Relaxed structures from a DFT study of these cases:
- a 2-atom In cluster on Al(111)
- a single In adatom on Al(111)
- a 3-atom In cluster on Al(111)
- a 4-atom In cluster on Al(111)
- a 5-atom In cluster on Al(111)
- a 6-atom In cluster on Al(111)

They can include metastable forms and reference structures, such as a clean host or a free molecule. Learned potentials proposed many of the starting structures, and made any amorphous part.

A slab (Al64In), relaxed in r2SCAN+rVV10 with the first 32 atoms held:
65
Lattice="11.284 0 0 5.642 9.7722 0 0 0 25.4" pbc="T T F"
Al 1.41 0.814 2
Al 4.232 0.814 2
Al 7.052 0.814 2
Al 9.874 0.814 2
Al 2.821 3.257 2
Al 5.642 3.257 2
Al 8.463 3.257 2
Al 11.284 3.257 2
Al 4.232 5.7 2
Al 7.052 5.7 2
Al 9.874 5.7 2
Al 12.694 5.7 2
Al 5.642 8.143 2
Al 8.463 8.143 2
Al 11.284 8.143 2
Al 14.105 8.143 2
Al 2.821 1.629 4.303
Al 5.642 1.629 4.303
Al 8.463 1.629 4.303
Al 11.284 1.629 4.303
Al 4.232 4.072 4.303
Al 7.052 4.072 4.303
Al 9.874 4.072 4.303
Al 12.694 4.072 4.303
Al 5.642 6.515 4.303
Al 8.463 6.515 4.303
Al 11.284 6.515 4.303
Al 14.105 6.515 4.303
Al 7.052 8.958 4.303
Al 9.874 8.958 4.303
Al 12.694 8.958 4.303
Al 15.516 8.958 4.303
Al -0.001 -0.001 6.583
Al 2.824 0.003 6.589
Al 5.643 0.009 6.592
Al 8.461 0.003 6.59
Al 1.425 2.437 6.585
Al 4.239 2.441 6.592
Al 7.047 2.441 6.593
Al 9.859 2.437 6.587
Al 2.836 4.879 6.586
Al 5.643 4.885 6.59
Al 8.45 4.878 6.587
Al 11.284 4.887 6.571
Al 4.233 7.331 6.582
Al 7.051 7.33 6.583
Al 9.874 7.346 6.586
Al 12.695 7.347 6.586
Al 12.747 5.731 8.849
Al 1.42 0.799 8.9
Al 4.238 0.817 8.912
Al 7.053 0.817 8.913
Al 9.868 0.801 8.903
Al 2.847 3.245 8.914
Al 8.442 3.245 8.919
Al 11.288 3.188 8.853
Al 5.645 3.257 8.913
Al 4.247 5.703 8.903
Al 7.038 5.703 8.903
Al 9.816 5.737 8.854
Al 5.642 8.144 8.904
Al 8.454 8.159 8.899
Al 11.286 8.171 8.914
Al 14.114 8.156 8.903
In 11.287 4.884 11.186

A slab (Al64In), relaxed in r2SCAN+rVV10 with the first 32 atoms held:
65
Lattice="11.284 0 0 5.642 9.7722 0 0 0 25.4" pbc="T T F"
Al 1.41 0.814 2
Al 4.232 0.814 2
Al 7.052 0.814 2
Al 9.874 0.814 2
Al 2.821 3.257 2
Al 5.642 3.257 2
Al 8.463 3.257 2
Al 11.284 3.257 2
Al 4.232 5.7 2
Al 7.052 5.7 2
Al 9.874 5.7 2
Al 12.694 5.7 2
Al 5.642 8.143 2
Al 8.463 8.143 2
Al 11.284 8.143 2
Al 14.105 8.143 2
Al 2.821 1.629 4.303
Al 5.642 1.629 4.303
Al 8.463 1.629 4.303
Al 11.284 1.629 4.303
Al 4.232 4.072 4.303
Al 7.052 4.072 4.303
Al 9.874 4.072 4.303
Al 12.694 4.072 4.303
Al 5.642 6.515 4.303
Al 8.463 6.515 4.303
Al 11.284 6.515 4.303
Al 14.105 6.515 4.303
Al 7.052 8.958 4.303
Al 9.874 8.958 4.303
Al 12.694 8.958 4.303
Al 15.516 8.958 4.303
Al 2.821 0.023 6.581
Al 5.647 0.006 6.584
Al 8.463 0.002 6.589
Al 11.279 0.006 6.584
Al 1.415 2.446 6.59
Al 4.228 2.446 6.59
Al 7.051 2.438 6.584
Al 9.876 2.438 6.584
Al 2.821 4.883 6.589
Al 5.622 4.876 6.58
Al 8.463 4.877 6.576
Al 11.304 4.875 6.579
Al 7.043 7.336 6.577
Al 9.883 7.336 6.577
Al 12.702 7.332 6.584
Al 15.509 7.333 6.584
Al 1.401 0.833 8.9
Al 4.24 0.833 8.899
Al 7.055 0.816 8.905
Al 9.871 0.816 8.905
Al 5.63 3.242 8.897
Al 11.296 3.241 8.897
Al 2.821 3.259 8.919
Al 8.463 3.252 8.907
Al 4.211 5.702 8.898
Al 6.996 5.671 8.856
Al 9.931 5.671 8.854
Al 12.716 5.701 8.898
Al 14.105 8.148 8.905
Al 5.632 8.151 8.906
Al 8.463 8.207 8.86
Al 11.293 8.15 8.906
In 8.466 6.507 11.188

A slab (Al64In), relaxed in RPBE with the first 32 atoms held:
65
Lattice="11.4993 0 0 5.7497 9.9587 0 0 0 25.8846" pbc="T T F"
Al 1.437 0.83 2.038
Al 4.313 0.83 2.038
Al 7.187 0.83 2.038
Al 10.062 0.83 2.038
Al 2.875 3.319 2.038
Al 5.75 3.319 2.038
Al 8.624 3.319 2.038
Al 11.499 3.319 2.038
Al 4.313 5.809 2.038
Al 7.187 5.809 2.038
Al 10.062 5.809 2.038
Al 12.936 5.809 2.038
Al 5.75 8.298 2.038
Al 8.625 8.298 2.038
Al 11.499 8.298 2.038
Al 14.374 8.298 2.038
Al 2.875 1.66 4.385
Al 5.75 1.66 4.385
Al 8.625 1.66 4.385
Al 11.499 1.66 4.385
Al 4.313 4.15 4.385
Al 7.187 4.15 4.385
Al 10.062 4.15 4.385
Al 12.936 4.15 4.385
Al 5.75 6.639 4.385
Al 8.625 6.639 4.385
Al 11.499 6.639 4.385
Al 14.374 6.639 4.385
Al 7.187 9.129 4.385
Al 10.062 9.129 4.385
Al 12.936 9.129 4.385
Al 15.812 9.129 4.385
Al 2.877 0.001 6.687
Al 5.75 0.005 6.693
Al 8.622 0.001 6.687
Al 1.451 2.485 6.693
Al 4.317 2.487 6.693
Al 7.183 2.487 6.693
Al 10.048 2.485 6.694
Al 2.886 4.97 6.694
Al 5.75 4.977 6.687
Al 8.614 4.97 6.694
Al 11.499 4.979 6.688
Al 4.314 7.47 6.681
Al 7.185 7.47 6.681
Al 10.065 7.483 6.694
Al 12.934 7.483 6.694
Al 5.749 9.956 6.681
Al 1.443 0.813 9.031
Al 4.314 0.831 9.048
Al 7.185 0.832 9.049
Al 10.056 0.813 9.031
Al 11.499 3.247 9.007
Al 5.75 3.317 9.049
Al 4.329 5.812 9.031
Al 7.169 5.813 9.031
Al 9.999 5.846 9.008
Al 12.998 5.845 9.008
Al 5.749 8.299 9.031
Al 8.613 8.312 9.031
Al 14.385 8.312 9.031
Al 2.899 3.306 9.059
Al 8.601 3.307 9.06
Al 11.499 8.327 9.059
In 11.496 4.977 11.431

A slab (Al64In), relaxed in PBEsol with the first 32 atoms held:
65
Lattice="11.3542 0 0 5.6771 9.833 0 0 0 25.558" pbc="T T F"
Al 1.419 0.819 2.012
Al 4.258 0.819 2.012
Al 7.096 0.819 2.012
Al 9.935 0.819 2.012
Al 2.838 3.277 2.012
Al 5.677 3.277 2.012
Al 8.516 3.277 2.012
Al 11.354 3.277 2.012
Al 4.258 5.735 2.012
Al 7.096 5.735 2.012
Al 9.935 5.735 2.012
Al 12.773 5.735 2.012
Al 5.677 8.194 2.012
Al 8.516 8.194 2.012
Al 11.354 8.194 2.012
Al 14.193 8.194 2.012
Al 2.838 1.639 4.33
Al 5.677 1.639 4.33
Al 8.516 1.639 4.33
Al 11.354 1.639 4.33
Al 4.258 4.097 4.33
Al 7.096 4.097 4.33
Al 9.935 4.097 4.33
Al 12.773 4.097 4.33
Al 5.677 6.556 4.33
Al 8.516 6.556 4.33
Al 11.354 6.556 4.33
Al 14.193 6.556 4.33
Al 7.096 9.014 4.33
Al 9.935 9.014 4.33
Al 12.773 9.014 4.33
Al 15.613 9.014 4.33
Al 2.841 0.002 6.613
Al 5.677 0.006 6.62
Al 8.513 0.002 6.614
Al 1.435 2.452 6.614
Al 4.263 2.456 6.619
Al 7.091 2.456 6.62
Al 9.919 2.452 6.614
Al 2.852 4.907 6.614
Al 5.677 4.914 6.614
Al 8.502 4.907 6.614
Al 11.354 4.917 6.6
Al 4.26 7.376 6.607
Al 7.094 7.376 6.607
Al 9.937 7.392 6.614
Al 12.771 7.392 6.614
Al 5.677 9.831 6.607
Al 1.426 0.802 8.931
Al 4.26 0.821 8.948
Al 7.095 0.821 8.949
Al 9.928 0.802 8.932
Al 11.354 3.2 8.887
Al 5.677 3.276 8.949
Al 4.276 5.739 8.932
Al 7.078 5.739 8.932
Al 9.868 5.775 8.888
Al 12.84 5.775 8.888
Al 5.677 8.194 8.932
Al 8.504 8.209 8.931
Al 14.204 8.209 8.932
Al 2.86 3.266 8.96
Al 8.495 3.266 8.961
Al 11.354 8.219 8.96
In 11.352 4.915 11.178

A slab (Al64In2), relaxed in r2SCAN+rVV10 with the first 32 atoms held:
66
Lattice="11.284 0 0 5.642 9.7722 0 0 0 25.4" pbc="T T F"
Al 1.41 0.814 2
Al 4.232 0.814 2
Al 7.052 0.814 2
Al 9.874 0.814 2
Al 2.821 3.257 2
Al 5.642 3.257 2
Al 8.463 3.257 2
Al 11.284 3.257 2
Al 4.232 5.7 2
Al 7.052 5.7 2
Al 9.874 5.7 2
Al 12.694 5.7 2
Al 5.642 8.143 2
Al 8.463 8.143 2
Al 11.284 8.143 2
Al 14.105 8.143 2
Al 2.821 1.629 4.303
Al 5.642 1.629 4.303
Al 8.463 1.629 4.303
Al 11.284 1.629 4.303
Al 4.232 4.072 4.303
Al 7.052 4.072 4.303
Al 9.874 4.072 4.303
Al 12.694 4.072 4.303
Al 5.642 6.515 4.303
Al 8.463 6.515 4.303
Al 11.284 6.515 4.303
Al 14.105 6.515 4.303
Al 7.052 8.958 4.303
Al 9.874 8.958 4.303
Al 12.694 8.958 4.303
Al 15.516 8.958 4.303
Al 5.651 0 6.588
Al 8.458 0 6.588
Al 4.239 2.436 6.591
Al 7.053 2.436 6.589
Al 9.868 2.436 6.591
Al 12.696 2.465 6.571
Al 5.641 4.883 6.579
Al 8.465 4.883 6.578
Al 11.292 4.883 6.591
Al 14.101 4.883 6.593
Al 7.053 7.328 6.594
Al 9.885 7.324 6.592
Al 12.695 7.322 6.588
Al 15.505 7.324 6.59
Al 8.493 9.761 6.579
Al 16.901 9.762 6.579
Al 1.42 0.8 8.764
Al 4.261 0.801 8.921
Al 7.058 0.81 8.92
Al 9.858 0.801 8.926
Al 2.87 3.277 8.908
Al 5.657 3.252 8.9
Al 8.452 3.252 8.897
Al 11.237 3.282 8.904
Al 4.23 5.687 8.916
Al 7.055 5.687 8.892
Al 9.876 5.69 8.911
Al 12.695 5.716 8.905
Al 5.598 8.108 8.904
Al 8.509 8.113 8.913
Al 11.302 8.14 8.902
Al 14.089 8.139 8.903
In 1.4 2.329 11.239
In 7.022 9.027 11.256

A slab (Al64In2), relaxed in r2SCAN+rVV10 with the first 32 atoms held:
66
Lattice="11.284 0 0 5.642 9.7722 0 0 0 25.4" pbc="T T F"
Al 1.41 0.814 2
Al 4.232 0.814 2
Al 7.052 0.814 2
Al 9.874 0.814 2
Al 2.821 3.257 2
Al 5.642 3.257 2
Al 8.463 3.257 2
Al 11.284 3.257 2
Al 4.232 5.7 2
Al 7.052 5.7 2
Al 9.874 5.7 2
Al 12.694 5.7 2
Al 5.642 8.143 2
Al 8.463 8.143 2
Al 11.284 8.143 2
Al 14.105 8.143 2
Al 2.821 1.629 4.303
Al 5.642 1.629 4.303
Al 8.463 1.629 4.303
Al 11.284 1.629 4.303
Al 4.232 4.072 4.303
Al 7.052 4.072 4.303
Al 9.874 4.072 4.303
Al 12.694 4.072 4.303
Al 5.642 6.515 4.303
Al 8.463 6.515 4.303
Al 11.284 6.515 4.303
Al 14.105 6.515 4.303
Al 7.052 8.958 4.303
Al 9.874 8.958 4.303
Al 12.694 8.958 4.303
Al 15.516 8.958 4.303
Al 1.416 2.434 6.584
Al 4.236 2.436 6.58
Al 7.055 2.441 6.595
Al 9.874 2.454 6.588
Al 2.823 4.885 6.575
Al 5.65 4.885 6.579
Al 8.468 4.889 6.587
Al 11.278 4.888 6.588
Al 4.242 7.33 6.583
Al 7.061 7.327 6.59
Al 9.874 7.329 6.585
Al 12.689 7.333 6.587
Al 5.662 9.763 6.583
Al 8.47 9.767 6.59
Al 11.284 9.767 6.588
Al 14.096 9.768 6.588
Al 9.922 0.79 8.835
Al 1.444 0.801 8.91
Al 4.225 0.809 8.91
Al 6.995 0.826 8.9
Al 2.841 3.253 8.89
Al 5.631 3.263 8.893
Al 8.421 3.305 8.896
Al 11.344 3.283 8.888
Al 4.244 5.687 8.887
Al 7.052 5.711 8.908
Al 9.877 5.721 8.904
Al 12.702 5.696 8.909
Al 5.669 8.126 8.911
Al 8.47 8.14 8.904
Al 11.268 8.131 8.904
Al 14.11 8.08 8.885
In 9.974 2.509 11.263
In 14.125 9.639 11.263

A slab (Al64In2), relaxed in RPBE with the first 32 atoms held:
66
Lattice="11.4993 0 0 5.7497 9.9587 0 0 0 25.8846" pbc="T T F"
Al 1.437 0.83 2.038
Al 4.313 0.83 2.038
Al 7.187 0.83 2.038
Al 10.062 0.83 2.038
Al 2.875 3.319 2.038
Al 5.75 3.319 2.038
Al 8.624 3.319 2.038
Al 11.499 3.319 2.038
Al 4.313 5.809 2.038
Al 7.187 5.809 2.038
Al 10.062 5.809 2.038
Al 12.936 5.809 2.038
Al 5.75 8.298 2.038
Al 8.625 8.298 2.038
Al 11.499 8.298 2.038
Al 14.374 8.298 2.038
Al 2.875 1.66 4.385
Al 5.75 1.66 4.385
Al 8.625 1.66 4.385
Al 11.499 1.66 4.385
Al 4.313 4.15 4.385
Al 7.187 4.15 4.385
Al 10.062 4.15 4.385
Al 12.936 4.15 4.385
Al 5.75 6.639 4.385
Al 8.625 6.639 4.385
Al 11.499 6.639 4.385
Al 14.374 6.639 4.385
Al 7.187 9.129 4.385
Al 10.062 9.129 4.385
Al 12.936 9.129 4.385
Al 15.812 9.129 4.385
Al 5.757 0 6.684
Al 8.618 0 6.684
Al 4.32 2.483 6.692
Al 7.187 2.485 6.683
Al 10.055 2.483 6.693
Al 12.937 2.509 6.685
Al 5.75 4.977 6.677
Al 8.624 4.977 6.676
Al 11.507 4.976 6.695
Al 14.367 4.975 6.696
Al 7.187 7.466 6.704
Al 10.07 7.463 6.693
Al 12.937 7.459 6.688
Al 15.802 7.463 6.692
Al 8.651 9.947 6.691
Al 17.224 9.948 6.692
Al 1.442 0.809 8.93
Al 7.19 0.824 9.042
Al 5.766 3.316 9.024
Al 8.608 3.316 9.024
Al 11.443 3.345 9.048
Al 4.309 5.793 9.039
Al 7.187 5.794 9.024
Al 10.063 5.796 9.039
Al 12.936 5.821 9.045
Al 11.518 8.291 9.031
Al 14.354 8.29 9.031
Al 4.343 0.814 9.051
Al 10.038 0.814 9.056
Al 2.929 3.341 9.051
Al 5.697 8.256 9.053
Al 8.674 8.26 9.059
In 1.427 2.418 11.466
In 7.166 9.137 11.485

A slab (Al64In2), relaxed in PBEsol with the first 32 atoms held:
66
Lattice="11.3542 0 0 5.6771 9.833 0 0 0 25.558" pbc="T T F"
Al 1.419 0.819 2.012
Al 4.258 0.819 2.012
Al 7.096 0.819 2.012
Al 9.935 0.819 2.012
Al 2.838 3.277 2.012
Al 5.677 3.277 2.012
Al 8.516 3.277 2.012
Al 11.354 3.277 2.012
Al 4.258 5.735 2.012
Al 7.096 5.735 2.012
Al 9.935 5.735 2.012
Al 12.773 5.735 2.012
Al 5.677 8.194 2.012
Al 8.516 8.194 2.012
Al 11.354 8.194 2.012
Al 14.193 8.194 2.012
Al 2.838 1.639 4.33
Al 5.677 1.639 4.33
Al 8.516 1.639 4.33
Al 11.354 1.639 4.33
Al 4.258 4.097 4.33
Al 7.096 4.097 4.33
Al 9.935 4.097 4.33
Al 12.773 4.097 4.33
Al 5.677 6.556 4.33
Al 8.516 6.556 4.33
Al 11.354 6.556 4.33
Al 14.193 6.556 4.33
Al 7.096 9.014 4.33
Al 9.935 9.014 4.33
Al 12.773 9.014 4.33
Al 15.613 9.014 4.33
Al 5.685 0.001 6.613
Al 8.509 0.001 6.614
Al 4.266 2.451 6.618
Al 7.097 2.453 6.612
Al 9.927 2.451 6.619
Al 12.774 2.483 6.597
Al 5.677 4.914 6.605
Al 8.515 4.914 6.605
Al 11.361 4.914 6.62
Al 14.187 4.914 6.621
Al 7.097 7.372 6.626
Al 9.945 7.368 6.619
Al 12.773 7.365 6.616
Al 15.601 7.367 6.617
Al 8.548 9.819 6.605
Al 17.001 9.82 6.605
Al 1.424 0.8 8.781
Al 7.099 0.814 8.948
Al 2.892 3.3 8.946
Al 5.692 3.273 8.928
Al 8.501 3.273 8.928
Al 11.299 3.303 8.942
Al 4.255 5.721 8.944
Al 7.096 5.724 8.929
Al 9.936 5.723 8.944
Al 12.773 5.746 8.947
Al 5.625 8.153 8.947
Al 11.372 8.188 8.935
Al 14.174 8.187 8.935
Al 4.281 0.804 8.962
Al 9.918 0.804 8.967
Al 8.566 8.157 8.954
In 1.409 2.332 11.252
In 7.076 9.086 11.271

A slab (Al64In3), relaxed in r2SCAN+rVV10 with the first 32 atoms held:
67
Lattice="11.284 0 0 5.642 9.7722 0 0 0 25.4" pbc="T T F"
Al 1.41 0.814 2
Al 4.232 0.814 2
Al 7.052 0.814 2
Al 9.874 0.814 2
Al 2.821 3.257 2
Al 5.642 3.257 2
Al 8.463 3.257 2
Al 11.284 3.257 2
Al 4.232 5.7 2
Al 7.052 5.7 2
Al 9.874 5.7 2
Al 12.694 5.7 2
Al 5.642 8.143 2
Al 8.463 8.143 2
Al 11.284 8.143 2
Al 14.105 8.143 2
Al 2.821 1.629 4.303
Al 5.642 1.629 4.303
Al 8.463 1.629 4.303
Al 11.284 1.629 4.303
Al 4.232 4.072 4.303
Al 7.052 4.072 4.303
Al 9.874 4.072 4.303
Al 12.694 4.072 4.303
Al 5.642 6.515 4.303
Al 8.463 6.515 4.303
Al 11.284 6.515 4.303
Al 14.105 6.515 4.303
Al 7.052 8.958 4.303
Al 9.874 8.958 4.303
Al 12.694 8.958 4.303
Al 15.516 8.958 4.303
Al 2.823 0.001 6.576
Al 5.641 0.001 6.576
Al 8.461 0.012 6.579
Al 11.289 0.012 6.58
Al 1.412 2.443 6.574
Al 4.232 2.442 6.575
Al 7.053 2.443 6.573
Al 9.875 2.449 6.577
Al 5.651 4.879 6.579
Al 8.468 4.885 6.577
Al 11.28 4.884 6.578
Al 14.097 4.878 6.579
Al 4.233 7.33 6.603
Al 7.066 7.328 6.58
Al 9.874 7.331 6.574
Al 12.684 7.327 6.579
Al 1.43 0.828 8.895
Al 4.232 0.815 8.886
Al 7.036 0.829 8.892
Al 9.876 0.866 8.89
Al 2.818 3.235 8.894
Al 5.646 3.237 8.892
Al 8.464 3.258 8.884
Al 11.284 3.258 8.887
Al 4.229 5.661 8.868
Al 7.098 5.677 8.89
Al 9.874 5.701 8.887
Al 12.65 5.675 8.89
Al 5.681 8.165 8.871
Al 8.486 8.153 8.894
Al 11.264 8.152 8.894
Al 14.071 8.164 8.869
In 5.795 6.413 11.301
In 13.938 6.425 11.306
In 15.513 9.143 11.303

A slab (Al64In3), relaxed in r2SCAN+rVV10 with the first 32 atoms held:
67
Lattice="11.284 0 0 5.642 9.7722 0 0 0 25.4" pbc="T T F"
Al 1.41 0.814 2
Al 4.232 0.814 2
Al 7.052 0.814 2
Al 9.874 0.814 2
Al 2.821 3.257 2
Al 5.642 3.257 2
Al 8.463 3.257 2
Al 11.284 3.257 2
Al 4.232 5.7 2
Al 7.052 5.7 2
Al 9.874 5.7 2
Al 12.694 5.7 2
Al 5.642 8.143 2
Al 8.463 8.143 2
Al 11.284 8.143 2
Al 14.105 8.143 2
Al 2.821 1.629 4.303
Al 5.642 1.629 4.303
Al 8.463 1.629 4.303
Al 11.284 1.629 4.303
Al 4.232 4.072 4.303
Al 7.052 4.072 4.303
Al 9.874 4.072 4.303
Al 12.694 4.072 4.303
Al 5.642 6.515 4.303
Al 8.463 6.515 4.303
Al 11.284 6.515 4.303
Al 14.105 6.515 4.303
Al 7.052 8.958 4.303
Al 9.874 8.958 4.303
Al 12.694 8.958 4.303
Al 15.516 8.958 4.303
Al 0.008 0.008 6.579
Al 2.826 0.003 6.581
Al 5.638 0.002 6.582
Al 8.453 0.007 6.579
Al 1.416 2.441 6.578
Al 4.231 2.439 6.582
Al 7.046 2.439 6.578
Al 9.874 2.442 6.584
Al 2.819 4.875 6.58
Al 5.644 4.875 6.58
Al 8.462 4.888 6.584
Al 11.286 4.888 6.586
Al 4.231 7.329 6.569
Al 7.063 7.334 6.579
Al 9.874 7.336 6.579
Al 12.683 7.332 6.58
Al 1.438 0.801 8.896
Al 4.232 0.815 8.891
Al 7.025 0.8 8.896
Al 9.873 0.755 8.883
Al 2.848 3.242 8.896
Al 5.617 3.241 8.897
Al 8.41 3.225 8.854
Al 11.339 3.227 8.858
Al 4.231 5.699 8.886
Al 7.001 5.731 8.883
Al 12.745 5.73 8.888
Al 9.87 5.763 8.859
Al 5.643 8.145 8.884
Al 14.103 8.144 8.886
Al 8.464 8.176 8.895
Al 11.282 8.173 8.897
In 9.874 2.25 11.289
In 8.285 4.973 11.29
In 11.44 4.985 11.292

A slab (Al64In3), relaxed in r2SCAN+rVV10 with the first 32 atoms held:
67
Lattice="11.284 0 0 5.642 9.7722 0 0 0 25.4" pbc="T T F"
Al 1.41 0.814 2
Al 4.232 0.814 2
Al 7.052 0.814 2
Al 9.874 0.814 2
Al 2.821 3.257 2
Al 5.642 3.257 2
Al 8.463 3.257 2
Al 11.284 3.257 2
Al 4.232 5.7 2
Al 7.052 5.7 2
Al 9.874 5.7 2
Al 12.694 5.7 2
Al 5.642 8.143 2
Al 8.463 8.143 2
Al 11.284 8.143 2
Al 14.105 8.143 2
Al 2.821 1.629 4.303
Al 5.642 1.629 4.303
Al 8.463 1.629 4.303
Al 11.284 1.629 4.303
Al 4.232 4.072 4.303
Al 7.052 4.072 4.303
Al 9.874 4.072 4.303
Al 12.694 4.072 4.303
Al 5.642 6.515 4.303
Al 8.463 6.515 4.303
Al 11.284 6.515 4.303
Al 14.105 6.515 4.303
Al 7.052 8.958 4.303
Al 9.874 8.958 4.303
Al 12.694 8.958 4.303
Al 15.516 8.958 4.303
Al 2.825 0.03 6.579
Al 5.643 0.009 6.591
Al 8.461 -0.001 6.578
Al 7.05 2.445 6.59
Al 9.873 2.445 6.577
Al 4.235 2.451 6.582
Al 12.698 2.458 6.587
Al 5.637 4.88 6.581
Al 8.455 4.881 6.59
Al 11.286 4.892 6.593
Al 14.1 4.89 6.592
Al 7.028 7.313 6.579
Al 9.895 7.319 6.582
Al 12.691 7.326 6.595
Al 15.505 7.32 6.588
Al 5.646 9.77 6.617
Al 8.448 8.154 8.757
Al 4.235 0.849 8.906
Al 7.059 0.833 8.906
Al 9.864 0.821 8.897
Al 1.415 0.893 8.924
Al 8.45 3.244 8.901
Al 2.829 3.281 8.905
Al 5.639 3.26 8.914
Al 11.274 3.268 8.911
Al 9.86 5.638 8.919
Al 4.217 5.684 8.907
Al 7.025 5.683 8.905
Al 12.706 5.695 8.905
Al 5.576 8.103 8.925
Al 14.092 8.148 8.916
Al 11.332 8.188 8.922
In 9.813 7.359 11.173
In 7.045 8.964 11.181
In 8.438 8.173 13.711

A slab (Al64In3), relaxed in r2SCAN+rVV10 with the first 32 atoms held:
67
Lattice="11.284 0 0 5.642 9.7722 0 0 0 25.4" pbc="T T F"
Al 1.41 0.814 2
Al 4.232 0.814 2
Al 7.052 0.814 2
Al 9.874 0.814 2
Al 2.821 3.257 2
Al 5.642 3.257 2
Al 8.463 3.257 2
Al 11.284 3.257 2
Al 4.232 5.7 2
Al 7.052 5.7 2
Al 9.874 5.7 2
Al 12.694 5.7 2
Al 5.642 8.143 2
Al 8.463 8.143 2
Al 11.284 8.143 2
Al 14.105 8.143 2
Al 2.821 1.629 4.303
Al 5.642 1.629 4.303
Al 8.463 1.629 4.303
Al 11.284 1.629 4.303
Al 4.232 4.072 4.303
Al 7.052 4.072 4.303
Al 9.874 4.072 4.303
Al 12.694 4.072 4.303
Al 5.642 6.515 4.303
Al 8.463 6.515 4.303
Al 11.284 6.515 4.303
Al 14.105 6.515 4.303
Al 7.052 8.958 4.303
Al 9.874 8.958 4.303
Al 12.694 8.958 4.303
Al 15.516 8.958 4.303
Al 8.465 -0.001 6.577
Al 11.284 0.013 6.581
Al 4.227 2.446 6.572
Al 7.056 2.446 6.572
Al 9.878 2.449 6.579
Al 12.689 2.449 6.579
Al 5.641 4.892 6.577
Al 8.469 4.889 6.579
Al 11.284 4.886 6.575
Al 14.099 4.888 6.58
Al 7.062 7.325 6.58
Al 9.874 7.323 6.579
Al 12.694 7.322 6.579
Al 15.506 7.325 6.58
Al 8.46 9.771 6.577
Al 11.284 9.769 6.573
Al 5.642 8.141 8.84
Al 4.246 0.825 8.876
Al 7.037 0.825 8.877
Al 1.456 0.858 8.879
Al 9.827 0.859 8.881
Al 5.641 3.244 8.873
Al 2.821 3.261 8.895
Al 8.461 3.261 8.895
Al 11.283 3.28 8.881
Al 4.217 5.641 8.878
Al 7.067 5.641 8.876
Al 9.893 5.691 8.88
Al 12.675 5.692 8.881
Al 11.284 8.146 8.893
Al 8.525 8.164 8.878
Al 14.043 8.164 8.878
In 11.286 0.184 11.301
In 7.209 7.244 11.296
In 15.358 7.247 11.297

A slab (Al64In3), relaxed in RPBE with the first 32 atoms held:
67
Lattice="11.4993 0 0 5.7497 9.9587 0 0 0 25.8846" pbc="T T F"
Al 1.437 0.83 2.038
Al 4.313 0.83 2.038
Al 7.187 0.83 2.038
Al 10.062 0.83 2.038
Al 2.875 3.319 2.038
Al 5.75 3.319 2.038
Al 8.624 3.319 2.038
Al 11.499 3.319 2.038
Al 4.313 5.809 2.038
Al 7.187 5.809 2.038
Al 10.062 5.809 2.038
Al 12.936 5.809 2.038
Al 5.75 8.298 2.038
Al 8.625 8.298 2.038
Al 11.499 8.298 2.038
Al 14.374 8.298 2.038
Al 2.875 1.66 4.385
Al 5.75 1.66 4.385
Al 8.625 1.66 4.385
Al 11.499 1.66 4.385
Al 4.313 4.15 4.385
Al 7.187 4.15 4.385
Al 10.062 4.15 4.385
Al 12.936 4.15 4.385
Al 5.75 6.639 4.385
Al 8.625 6.639 4.385
Al 11.499 6.639 4.385
Al 14.374 6.639 4.385
Al 7.187 9.129 4.385
Al 10.062 9.129 4.385
Al 12.936 9.129 4.385
Al 15.812 9.129 4.385
Al 2.875 0 6.667
Al 5.75 0 6.667
Al 8.622 0.008 6.689
Al 11.503 0.008 6.69
Al 1.44 2.489 6.671
Al 4.312 2.49 6.667
Al 7.185 2.489 6.671
Al 10.062 2.494 6.679
Al 5.755 4.973 6.69
Al 8.629 4.977 6.679
Al 11.495 4.977 6.679
Al 14.369 4.973 6.689
Al 4.312 7.469 6.728
Al 7.196 7.468 6.69
Al 10.062 7.472 6.671
Al 12.928 7.468 6.69
Al 1.453 0.845 9.02
Al 4.313 0.83 9.001
Al 7.172 0.846 9.02
Al 10.062 0.883 9.033
Al 2.869 3.298 9.02
Al 5.755 3.299 9.02
Al 8.625 3.32 9.012
Al 11.499 3.32 9.012
Al 4.31 5.77 9.039
Al 7.233 5.783 9.033
Al 10.062 5.809 9.013
Al 12.89 5.782 9.032
Al 5.784 8.318 9.04
Al 8.646 8.305 9.02
Al 11.479 8.305 9.02
Al 14.341 8.319 9.039
In 5.949 6.516 11.543
In 14.166 6.523 11.544
In 15.811 9.364 11.543

A slab (Al64In3), relaxed in PBEsol with the first 32 atoms held:
67
Lattice="11.3542 0 0 5.6771 9.833 0 0 0 25.558" pbc="T T F"
Al 1.419 0.819 2.012
Al 4.258 0.819 2.012
Al 7.096 0.819 2.012
Al 9.935 0.819 2.012
Al 2.838 3.277 2.012
Al 5.677 3.277 2.012
Al 8.516 3.277 2.012
Al 11.354 3.277 2.012
Al 4.258 5.735 2.012
Al 7.096 5.735 2.012
Al 9.935 5.735 2.012
Al 12.773 5.735 2.012
Al 5.677 8.194 2.012
Al 8.516 8.194 2.012
Al 11.354 8.194 2.012
Al 14.193 8.194 2.012
Al 2.838 1.639 4.33
Al 5.677 1.639 4.33
Al 8.516 1.639 4.33
Al 11.354 1.639 4.33
Al 4.258 4.097 4.33
Al 7.096 4.097 4.33
Al 9.935 4.097 4.33
Al 12.773 4.097 4.33
Al 5.677 6.556 4.33
Al 8.516 6.556 4.33
Al 11.354 6.556 4.33
Al 14.193 6.556 4.33
Al 7.096 9.014 4.33
Al 9.935 9.014 4.33
Al 12.773 9.014 4.33
Al 15.613 9.014 4.33
Al 2.84 0.001 6.599
Al 5.676 0.001 6.599
Al 8.512 0.013 6.608
Al 11.359 0.013 6.608
Al 1.422 2.457 6.601
Al 4.258 2.458 6.599
Al 7.094 2.457 6.601
Al 9.935 2.465 6.605
Al 5.686 4.907 6.608
Al 8.521 4.914 6.605
Al 11.349 4.914 6.605
Al 14.184 4.907 6.607
Al 4.258 7.375 6.633
Al 7.11 7.373 6.608
Al 9.935 7.378 6.601
Al 12.76 7.372 6.608
Al 1.434 0.833 8.931
Al 4.258 0.82 8.912
Al 7.082 0.834 8.93
Al 9.935 0.874 8.927
Al 2.833 3.258 8.93
Al 5.682 3.259 8.931
Al 8.517 3.279 8.919
Al 11.353 3.278 8.92
Al 4.256 5.694 8.902
Al 7.144 5.71 8.927
Al 9.935 5.735 8.92
Al 12.726 5.708 8.927
Al 5.715 8.215 8.904
Al 8.536 8.2 8.93
Al 11.336 8.2 8.931
Al 14.157 8.215 8.902
In 5.826 6.461 11.324
In 14.034 6.468 11.327
In 15.611 9.191 11.325
